Relaxed structures: Pm-3m TlBr(110) on C2/m Ga2O3(100)

3 cells of TlBr(110) on 4 of Ga2O3(100), with [1-10] along [001]; the film is strained by +3.9% and +2.5% in the plane and −2.6% along its normal. The learned potential PET-MAD placed the film on the substrate, for up to three pairs of terminations. DFT then relaxed up to 6 Å on each side of the interface, with the rest of the substrate held and the rest of the film rigid, and the same atoms of each slab alone.

The interface (21 Br, 64 Ga, 96 O and 21 Tl atoms), relaxed in r2SCAN+rVV10:
202
Lattice="0 5.807 0 -12.1587 0 0 0 0 56" pbc="T T F"
O -10.641 1.219 7.503
O -7.601 1.219 7.503
O -4.562 1.219 7.503
O -1.522 1.219 7.503
O -10.639 4.522 7.521
O -7.599 4.522 7.521
O -4.56 4.522 7.521
O -1.52 4.522 7.521
Ga -9.121 5.777 7.78
Ga -6.081 5.777 7.78
Ga -3.042 5.777 7.78
Ga -0.002 5.777 7.78
Ga -10.639 2.866 8.38
Ga -7.6 2.866 8.38
Ga -4.56 2.866 8.38
Ga -1.52 2.866 8.38
O -9.12 2.854 9.442
O -6.08 2.854 9.442
O -3.04 2.854 9.442
O 0 2.854 9.442
O -9.119 5.8 9.671
O -6.079 5.8 9.671
O -3.04 5.8 9.671
O 0 5.8 9.671
Ga -10.639 5.769 10.685
Ga -7.599 5.769 10.685
Ga -4.559 5.769 10.685
Ga -1.52 5.769 10.685
Ga -9.121 2.958 11.391
Ga -6.081 2.958 11.391
Ga -3.042 2.958 11.391
Ga -0.002 2.958 11.391
O -10.641 4.153 11.526
O -7.601 4.153 11.526
O -4.561 4.153 11.526
O -1.522 4.153 11.526
O -10.64 1.573 11.595
O -7.6 1.573 11.595
O -4.561 1.573 11.595
O -1.521 1.573 11.595
O -9.119 2.749 13.415
O -6.079 2.749 13.415
O -3.04 2.749 13.415
O 0 2.749 13.415
O -9.119 0.141 13.502
O -6.079 0.141 13.502
O -3.04 0.141 13.502
O 0 0.141 13.502
Ga -10.639 1.353 13.582
Ga -7.599 1.353 13.582
Ga -4.559 1.353 13.582
Ga -1.52 1.353 13.582
Ga -9.119 4.341 14.39
Ga -6.079 4.341 14.39
Ga -3.04 4.341 14.39
Ga 0 4.341 14.39
O -10.639 4.299 15.429
O -7.599 4.299 15.429
O -4.559 4.299 15.429
O -1.52 4.299 15.429
O -10.639 1.485 15.513
O -7.599 1.485 15.513
O -4.559 1.485 15.513
O -1.52 1.485 15.513
Ga -9.119 1.442 16.552
Ga -6.079 1.442 16.552
Ga -3.04 1.442 16.552
Ga 0 1.442 16.552
Ga -10.639 4.431 17.359
Ga -7.599 4.431 17.359
Ga -4.559 4.431 17.359
Ga -1.52 4.431 17.359
O -9.119 5.643 17.439
O -6.079 5.643 17.439
O -3.04 5.643 17.439
O 0 5.643 17.439
O -9.119 3.035 17.527
O -6.079 3.035 17.527
O -3.04 3.035 17.527
O 0 3.035 17.527
O -10.639 1.599 19.444
O -7.599 1.599 19.444
O -4.559 1.599 19.444
O -1.52 1.599 19.444
O -10.639 4.206 19.356
O -7.599 4.206 19.356
O -4.559 4.206 19.356
O -1.52 4.206 19.356
Ga -9.119 2.811 19.524
Ga -6.079 2.811 19.524
Ga -3.04 2.811 19.524
Ga 0 2.811 19.524
Ga -10.639 5.799 20.331
Ga -7.599 5.799 20.331
Ga -4.559 5.799 20.331
Ga -1.52 5.799 20.331
O -9.119 5.756 21.37
O -6.079 5.756 21.37
O -3.04 5.756 21.37
O 0 5.756 21.37
O -9.119 2.943 21.454
O -6.079 2.943 21.454
O -3.04 2.943 21.454
O 0 2.943 21.454
Ga -10.639 2.9 22.493
Ga -7.599 2.9 22.493
Ga -4.559 2.9 22.493
Ga -1.52 2.9 22.493
Ga -9.119 0.081 23.301
Ga -6.079 0.081 23.301
Ga -3.04 0.081 23.301
Ga 0 0.081 23.301
O -10.639 1.293 23.381
O -7.599 1.293 23.381
O -4.559 1.293 23.381
O -1.52 1.293 23.381
O -10.639 4.492 23.469
O -7.599 4.492 23.469
O -4.559 4.492 23.469
O -1.52 4.492 23.469
O -9.116 3.072 25.333
O -9.117 5.656 25.273
O -6.063 5.666 25.294
O -3.041 5.674 25.313
O -0.015 5.665 25.29
O -6.062 3.063 25.373
O -3.041 3.055 25.405
O -0.016 3.065 25.366
Ga -10.645 4.262 25.451
Ga -7.59 4.264 25.454
Ga -4.551 4.271 25.477
Ga -1.529 4.271 25.474
Ga -9.114 1.46 26.183
Ga -0.032 1.458 26.241
Ga -6.046 1.457 26.253
Ga -3.041 1.454 26.314
O -10.634 1.432 27.202
O -7.603 1.432 27.216
O -4.565 1.428 27.339
O -1.512 1.428 27.329
O -10.638 4.382 27.369
O -7.597 4.382 27.374
O -4.556 4.383 27.422
O -1.522 4.384 27.416
Ga -12.145 4.365 28.425
Ga -9.119 4.369 28.405
Ga -6.091 4.365 28.433
Ga -3.037 4.365 28.464
Ga -10.619 1.462 29.09
Ga -7.621 1.459 29.111
O -9.125 0.178 29.326
Ga -4.578 1.458 29.302
Ga -1.494 1.458 29.287
O -12.098 2.743 29.338
O -9.123 2.737 29.293
O -12.093 0.164 29.372
O -6.142 0.165 29.383
O -3.032 0.163 29.427
O -6.138 2.744 29.353
O -3.032 2.75 29.404
Tl -7.018 4.478 31.944
Tl -11.063 4.557 31.928
Br -4.872 1.481 31.996
Br -1.09 1.477 32.005
Tl -2.966 4.41 31.985
Br -9.006 1.488 32.225
Tl -7.01 1.544 34.745
Tl -2.954 1.516 34.729
Tl -11.046 1.577 34.737
Br -9.041 4.411 34.73
Br -5 4.417 34.654
Br -0.905 4.42 34.651
Br -9.034 1.528 37.424
Br -4.981 1.528 37.424
Br -0.928 1.528 37.424
Tl -11.06 4.431 37.424
Tl -7.007 4.431 37.424
Tl -2.954 4.431 37.424
Tl -11.06 1.528 40.145
Tl -7.007 1.528 40.145
Tl -2.954 1.528 40.145
Br -9.034 4.431 40.145
Br -4.981 4.431 40.145
Br -0.928 4.431 40.145
Br -9.034 1.528 42.866
Br -4.981 1.528 42.866
Br -0.928 1.528 42.866
Tl -11.06 4.431 42.866
Tl -7.007 4.431 42.866
Tl -2.954 4.431 42.866
Tl -11.056 1.532 45.713
Tl -7.003 1.532 45.713
Tl -2.95 1.532 45.713
Br -9.034 4.45 45.73
Br -4.981 4.45 45.73
Br -0.928 4.45 45.73
Tl -11.06 4.391 48.346
Tl -7.007 4.391 48.346
Tl -2.954 4.391 48.346
Br -9.04 1.561 48.366
Br -4.987 1.561 48.366
Br -0.934 1.561 48.366

The strained slab of Pm-3m TlBr(110) alone (21 Br and 21 Tl atoms), relaxed in r2SCAN+rVV10:
42
Lattice="0 5.807 0 -12.1587 0 0 0 0 30.24" pbc="T T F"
Br -9.022 1.7 7.017
Br -4.969 1.7 7.017
Br -0.916 1.7 7.017
Tl -11.044 4.217 7.068
Tl -6.991 4.217 7.068
Tl -2.938 4.217 7.067
Tl -11.051 1.454 9.644
Tl -6.998 1.453 9.644
Tl -2.945 1.454 9.643
Br -9.02 4.476 9.645
Br -4.967 4.476 9.645
Br -0.914 4.477 9.645
Br -9.019 1.529 12.414
Br -4.966 1.529 12.414
Br -0.913 1.529 12.414
Tl -11.045 4.432 12.414
Tl -6.992 4.432 12.414
Tl -2.939 4.432 12.414
Tl -11.045 1.529 15.135
Tl -6.992 1.529 15.135
Tl -2.939 1.529 15.135
Br -9.019 4.432 15.135
Br -4.966 4.432 15.135
Br -0.913 4.432 15.135
Br -9.019 1.529 17.856
Br -4.966 1.529 17.856
Br -0.913 1.529 17.856
Tl -11.045 4.432 17.856
Tl -6.992 4.432 17.856
Tl -2.939 4.432 17.856
Tl -11.041 1.533 20.703
Tl -6.988 1.533 20.703
Tl -2.935 1.533 20.703
Br -9.019 4.452 20.721
Br -4.966 4.452 20.721
Br -0.913 4.452 20.721
Tl -11.045 4.393 23.336
Tl -6.992 4.393 23.336
Tl -2.939 4.393 23.336
Br -9.025 1.562 23.356
Br -4.972 1.562 23.356
Br -0.92 1.562 23.356
